Relaxed surfaces of Zn3Ta2O8 (C2/c)

Miller indices refer to the conventional cell with roughly a = 8.9 Å, b = 8.4 Å, c = 9.5 Å, beta = 116.1°. A slab's termination, or an adsorbate's site, needn't be the most stable one. Unless it was free, the lattice is the bulk crystal's, which may come from another functional.

A (001) slab with OH added as an adsorbate (HO33Ta8Zn12, net moment 1 μB), relaxed in r2SCAN with the first 28 atoms held:
54
Lattice="6.1102 0 0 0.6435 12.2034 0 0 0 23.3567" pbc="T T F"
O 4.286 1.827 6.435
O 4.607 7.928 6.435
O 0.92 5.653 6.897
O 1.242 11.754 6.897
Zn 4.943 3.476 7.056
Zn 5.265 9.578 7.056
Ta 5.245 0.555 7.403
O 4.267 5.2 7.381
Ta 5.566 6.657 7.403
O 4.589 11.301 7.381
O 0.455 2.303 7.501
O 0.777 8.405 7.501
Zn 2.427 5.415 8.055
Zn 2.748 11.516 8.055
O 2.34 3.682 9.129
O 2.662 9.784 9.129
O 5.376 0.905 9.273
Ta 0.916 2.458 9.328
O 5.697 7.006 9.273
Ta 1.238 8.559 9.328
O 2.004 0.756 9.473
O 2.326 6.858 9.473
O 5.609 3.73 9.647
O 5.93 9.831 9.647
Zn 3.826 3.431 10.346
Zn 4.148 9.533 10.346
Zn 5.639 5.548 10.511
Zn 5.961 11.65 10.511
O 1.1 2.177 11.336
O 1.338 8.245 11.342
O 3.893 5.21 11.374
O 4.218 11.323 11.39
Ta 2.101 0.461 11.524
O 3.891 1.856 11.482
Ta 2.44 6.588 11.541
O 4.096 8.027 11.572
O 1.076 5.286 11.672
O 1.352 11.406 11.686
Zn 1.347 9.685 12.727
Zn 1.177 3.592 12.814
O 2.368 0.872 13.319
Ta 4.096 2.05 13.349
O 2.703 6.9 13.372
O 5.509 3.33 13.469
Zn 4.285 4.947 13.474
Ta 4.428 8.073 13.511
O 5.746 9.471 13.517
O 3.084 9.819 13.532
Zn 4.602 11.123 13.555
O 2.873 3.551 13.756
O 5.302 6.504 13.851
O 4.809 0.514 14.089
O 3.726 8.581 15.334
H 2.833 8.289 15.551

A (001) slab with OH added as an adsorbate (HO33Ta8Zn12, net moment 1 μB), relaxed in r2SCAN with the first 28 atoms held:
54
Lattice="6.1102 0 0 0.6435 12.2034 0 0 0 23.3567" pbc="T T F"
O 4.286 1.827 6.435
O 4.607 7.928 6.435
O 0.92 5.653 6.897
O 1.242 11.754 6.897
Zn 4.943 3.476 7.056
Zn 5.265 9.578 7.056
Ta 5.245 0.555 7.403
O 4.267 5.2 7.381
Ta 5.566 6.657 7.403
O 4.589 11.301 7.381
O 0.455 2.303 7.501
O 0.777 8.405 7.501
Zn 2.427 5.415 8.055
Zn 2.748 11.516 8.055
O 2.34 3.682 9.129
O 2.662 9.784 9.129
O 5.376 0.905 9.273
Ta 0.916 2.458 9.328
O 5.697 7.006 9.273
Ta 1.238 8.559 9.328
O 2.004 0.756 9.473
O 2.326 6.858 9.473
O 5.609 3.73 9.647
O 5.93 9.831 9.647
Zn 3.826 3.431 10.346
Zn 4.148 9.533 10.346
Zn 5.639 5.548 10.511
Zn 5.961 11.65 10.511
O 4.159 11.374 11.113
O 3.89 5.279 11.303
O 1.242 8.168 11.347
O 1.039 2.127 11.373
Ta 2.155 0.424 11.52
O 3.77 1.965 11.598
Ta 2.424 6.561 11.555
O 1.03 5.292 11.717
O 3.922 8.19 11.697
O 1.359 11.398 11.691
Zn 1.053 9.679 12.589
Zn 0.954 3.548 12.789
O 5.39 9.916 13.251
O 2.58 0.545 13.363
O 2.836 6.666 13.403
Ta 3.907 2.274 13.491
O 5.225 3.716 13.462
Zn 4.498 5.46 13.563
Ta 4.153 8.489 13.606
O 2.462 3.32 13.957
O 2.245 8.998 13.96
O 5.207 7.12 14.212
Zn 4.683 11.539 14.218
O 4.789 1.036 14.569
O 3.942 9.957 15.189
H 3.143 9.959 15.727

A (001) slab with OH added as an adsorbate (HO33Ta8Zn12, net moment 1 μB), relaxed in HSE06+D4 with the first 28 atoms held:
54
Lattice="6.1102 0 0 0.6435 12.2034 0 0 0 23.3567" pbc="T T F"
O 4.286 1.827 6.435
O 4.607 7.928 6.435
O 0.92 5.653 6.897
O 1.242 11.754 6.897
Zn 4.943 3.476 7.056
Zn 5.265 9.578 7.056
Ta 5.245 0.555 7.403
O 4.267 5.2 7.381
Ta 5.566 6.657 7.403
O 4.589 11.301 7.381
O 0.455 2.303 7.501
O 0.777 8.405 7.501
Zn 2.427 5.415 8.055
Zn 2.748 11.516 8.055
O 2.34 3.682 9.129
O 2.662 9.784 9.129
O 5.376 0.905 9.273
Ta 0.916 2.458 9.328
O 5.697 7.006 9.273
Ta 1.238 8.559 9.328
O 2.004 0.756 9.473
O 2.326 6.858 9.473
O 5.609 3.73 9.647
O 5.93 9.831 9.647
Zn 3.826 3.431 10.346
Zn 4.148 9.533 10.346
Zn 5.639 5.548 10.511
Zn 5.961 11.65 10.511
O 1.102 2.172 11.319
O 1.337 8.242 11.323
O 3.889 5.216 11.372
O 4.216 11.328 11.386
Ta 2.109 0.459 11.508
O 3.876 1.854 11.481
Ta 2.444 6.588 11.524
O 4.086 8.02 11.565
O 1.084 5.294 11.662
O 1.362 11.411 11.673
Zn 1.317 9.679 12.704
Zn 1.163 3.589 12.799
O 2.359 0.874 13.3
Ta 4.071 2.054 13.345
O 5.487 3.328 13.44
O 2.686 6.917 13.351
Zn 4.283 4.948 13.471
Ta 4.399 8.075 13.5
O 5.717 9.47 13.504
O 3.067 9.824 13.52
Zn 4.609 11.131 13.568
O 2.862 3.548 13.751
O 5.276 6.521 13.86
O 4.788 0.537 14.106
O 3.663 8.627 15.292
H 2.78 8.315 15.512
